Relaxed crystal structures

Rb2NaTlCl6 (Fm-3m), relaxed in r2SCAN+rVV10:
{"group": "Fm-3m", "cell": {"a": 10.467}, "sites": [["Rb", "8c", 0.25, 0.25, 0.25], ["Na", "4a", 0, 0, 0], ["Tl", "4b", 0.5, 0.5, 0.5], ["Cl", "24e", 0.2543, 0, 0]]}

Cs2NaAcCl6 (Fm-3m), relaxed in r2SCAN+rVV10:
{"group": "Fm-3m", "cell": {"a": 11.058}, "sites": [["Cs", "8c", 0.25, 0.25, 0.25], ["Na", "4a", 0, 0, 0], ["Ac", "4b", 0.5, 0.5, 0.5], ["Cl", "24e", 0.2434, 0, 0]]}

Fr2NaLuCl6 (Fm-3m), relaxed in r2SCAN+rVV10:
{"group": "Fm-3m", "cell": {"a": 10.618}, "sites": [["Fr", "8c", 0.25, 0.25, 0.25], ["Na", "4a", 0, 0, 0], ["Lu", "4b", 0.5, 0.5, 0.5], ["Cl", "24e", 0.2576, 0, 0]]}

Cs2NaLuCl6 (R-3m), relaxed in r2SCAN+rVV10:
{"group": "R-3m", "cell": {"a": 7.425, "c": 37.538}, "sites": [["Cs", "6c", 0, 0, 0.1261], ["Cs", "6c", 0, 0, 0.2886], ["Na", "6c", 0, 0, 0.4112], ["Lu", "3a", 0, 0, 0], ["Lu", "3b", 0, 0, 0.5], ["Cl", "18h", 0.1628, -0.1628, 0.4598], ["Cl", "18h", 0.1715, -0.1715, 0.6271]]}

Cs2NaLuCl6 (P-3m1), relaxed in r2SCAN+rVV10:
{"group": "P-3m1", "cell": {"a": 7.288, "c": 6.534}, "sites": [["Cs", "2d", "1/3", "2/3", 0.7474], ["Na", "1b", 0, 0, 0.5], ["Lu", "1a", 0, 0, 0], ["Cl", "6i", 0.1652, -0.1652, 0.2321]]}
